Relaxed structures from a DFT study of Si at the Σ13 (320)[001] symmetric tilt grain boundary in fcc Cu

They can include metastable forms and reference structures, such as a clean host or a free molecule. Learned potentials proposed many of the starting structures, and made any amorphous part.

A bicrystal and its third vector (Cu149Si), relaxed in r2SCAN:
150
Lattice="5.3635 6.4461 0.0045 -5.3635 6.4461 0.0045 0 0.0177 25.3598" pbc="T T T"
Cu 1.788 2.51 0
Cu -1.789 4.936 1.132
Cu 1.788 4.934 1.136
Cu 0.002 11.383 1.137
Cu 0 1.017 1.273
Cu -1.788 7.462 1.282
Cu 1.788 7.461 1.279
Cu -0.002 3.438 1.742
Cu -1.786 9.884 1.751
Cu 1.788 9.883 1.75
Cu -3.576 5.961 2.458
Cu 0 5.959 2.457
Cu 3.577 5.96 2.461
Cu -3.576 8.456 2.736
Cu 0.001 8.455 2.733
Cu 3.575 8.455 2.733
Cu -1.789 4.432 3.447
Cu 1.788 4.434 3.452
Cu 0.002 10.879 3.452
Cu 0 0.515 3.829
Cu -1.787 6.962 3.838
Cu 1.789 6.961 3.833
Cu -0.001 2.965 4.301
Cu -1.788 9.411 4.31
Cu 1.788 9.409 4.313
Cu -3.574 5.445 4.899
Cu -0.001 5.446 4.899
Cu 3.579 5.446 4.904
Cu -3.575 7.941 5.29
Cu 0 7.939 5.287
Cu 3.576 7.939 5.287
Cu -1.789 3.95 5.878
Cu 1.789 3.952 5.884
Cu 0.002 10.395 5.882
Cu -1.789 6.438 6.337
Cu 1.788 6.437 6.333
Cu 0.003 12.883 6.347
Cu 0 2.479 6.789
Cu -1.787 8.925 6.798
Cu 1.788 8.922 6.807
Cu -3.575 4.934 7.387
Cu -0.003 4.935 7.386
Cu 3.58 4.935 7.391
Cu -3.576 7.429 7.775
Cu 0.004 7.429 7.768
Cu 3.572 7.428 7.768
Cu -1.788 3.464 8.368
Cu 1.788 3.462 8.374
Cu 0.002 9.909 8.373
Cu -1.78 5.92 8.838
Cu 1.788 5.898 8.829
Cu -0.006 12.364 8.844
Cu -0.004 1.993 9.217
Cu -1.783 8.439 9.225
Cu 1.789 8.446 9.245
Cu -3.574 4.449 9.929
Cu -0.021 4.407 9.952
Cu 3.598 4.407 9.957
Cu -3.575 6.922 10.217
Cu 0.008 6.92 10.216
Cu 3.568 6.918 10.217
Cu 1.787 3.002 10.917
Cu -1.829 2.973 10.962
Cu 0.042 9.42 10.967
Cu -1.784 5.422 11.399
Cu 1.788 5.404 11.401
Cu -0.003 11.867 11.405
Cu 0.016 1.504 11.535
Si 1.787 7.877 11.521
Cu -1.804 7.953 11.544
Cu 0.001 3.932 12.674
Cu -3.574 6.589 12.687
Cu 0.006 6.626 12.676
Cu 3.57 6.625 12.676
Cu -1.79 10.379 12.682
Cu 1.789 10.379 12.694
Cu 0.007 1.513 13.813
Cu -1.794 7.96 13.822
Cu 1.788 8.006 13.768
Cu -1.772 5.44 13.952
Cu 1.787 5.445 13.976
Cu -0.015 11.887 13.957
Cu -1.769 3.022 14.443
Cu 1.788 3.023 14.433
Cu -0.017 9.469 14.447
Cu -3.574 6.943 15.15
Cu 0.007 6.952 15.141
Cu 3.569 6.953 15.141
Cu -3.574 4.453 15.401
Cu 0.005 4.46 15.421
Cu 3.571 4.46 15.425
Cu 0.002 2.029 16.128
Cu -1.788 8.476 16.137
Cu 1.789 8.475 16.11
Cu -1.786 5.95 16.514
Cu 1.788 5.956 16.526
Cu 0 12.397 16.518
Cu -1.79 3.5 16.984
Cu 1.788 3.503 16.992
Cu 0.003 9.947 16.988
Cu -3.575 7.466 17.59
Cu 0.002 7.468 17.585
Cu 3.574 7.468 17.584
Cu -3.576 4.972 17.964
Cu -0.001 4.974 17.969
Cu 3.577 4.975 17.973
Cu 0 2.515 18.558
Cu -1.786 8.962 18.567
Cu 1.788 8.96 18.552
Cu 0 0.029 19.02
Cu -1.787 6.475 19.021
Cu 1.788 6.476 19.025
Cu -1.789 3.985 19.473
Cu 1.788 3.988 19.479
Cu 0.001 10.432 19.477
Cu -3.575 7.976 20.074
Cu 0.002 7.976 20.071
Cu 3.575 7.975 20.07
Cu -3.575 5.482 20.448
Cu -0.001 5.482 20.452
Cu 3.577 5.482 20.457
Cu 0.001 2.999 21.048
Cu 1.789 9.445 21.046
Cu -1.787 9.445 21.057
Cu 0 0.55 21.519
Cu -1.788 6.997 21.529
Cu 1.788 6.995 21.525
Cu -1.788 4.467 21.903
Cu 1.788 4.468 21.908
Cu 0.001 10.914 21.908
Cu -3.575 8.488 22.629
Cu 0.001 8.49 22.624
Cu 3.575 8.489 22.624
Cu -3.576 5.995 22.891
Cu -0.001 5.995 22.895
Cu 3.576 5.995 22.9
Cu 0 3.471 23.604
Cu -1.788 9.917 23.613
Cu 1.788 9.919 23.608
Cu -0.001 1.051 24.076
Cu -1.787 7.496 24.085
Cu 1.788 7.497 24.08
Cu -1.789 4.97 24.218
Cu 1.788 4.969 24.223
Cu 0.001 11.416 24.223
Cu -1.789 2.531 25.355
Cu -3.575 6.302 25.355
Cu 0 6.303 25.355
Cu 3.575 6.303 25.36
Cu 0.001 8.977 25.359

A bicrystal and its third vector (Cu49Si), relaxed in r2SCAN:
50
Lattice="3.5757 0 0 1.7878 6.4461 -0.001 -0.0001 -0.004 25.3937" pbc="T T T"
Cu 3.576 6.292 0.001
Cu 1.788 4.934 1.136
Cu 3.576 1.018 1.28
Cu 3.576 3.436 1.755
Cu 3.576 5.956 2.463
Cu 1.788 2.007 2.738
Cu 1.788 4.428 3.454
Cu 3.576 0.513 3.835
Cu 3.576 2.959 4.316
Cu 3.576 5.444 4.907
Cu 1.788 1.49 5.293
Cu 1.788 3.948 5.887
Cu 1.788 6.432 6.338
Cu 3.576 2.472 6.81
Cu 3.576 4.93 7.398
Cu 1.788 0.978 7.774
Cu 1.788 3.456 8.378
Cu 1.788 5.906 8.842
Cu 3.576 1.99 9.255
Cu 3.576 4.426 9.954
Cu 1.788 0.485 10.239
Cu 1.788 2.955 10.969
Cu 1.788 5.4 11.42
Si 3.576 1.443 11.545
Cu 1.788 0.153 12.696
Cu 3.576 3.889 12.691
Cu 3.576 1.511 13.797
Cu 1.788 5.41 13.99
Cu 1.788 2.995 14.49
Cu 1.788 0.478 15.167
Cu 3.576 4.434 15.446
Cu 3.576 2 16.14
Cu 1.788 5.924 16.549
Cu 1.788 3.473 17.02
Cu 1.788 0.993 17.609
Cu 3.576 4.946 18.001
Cu 3.576 2.483 18.582
Cu 3.576 0.001 19.051
Cu 1.788 3.955 19.507
Cu 1.788 1.499 20.099
Cu 3.576 5.452 20.487
Cu 3.576 2.967 21.079
Cu 3.576 0.519 21.558
Cu 1.788 4.435 21.939
Cu 1.788 2.011 22.656
Cu 3.576 5.962 22.933
Cu 3.576 3.437 23.638
Cu 3.576 1.018 24.115
Cu 1.788 4.934 24.256
Cu 1.788 2.513 25.39
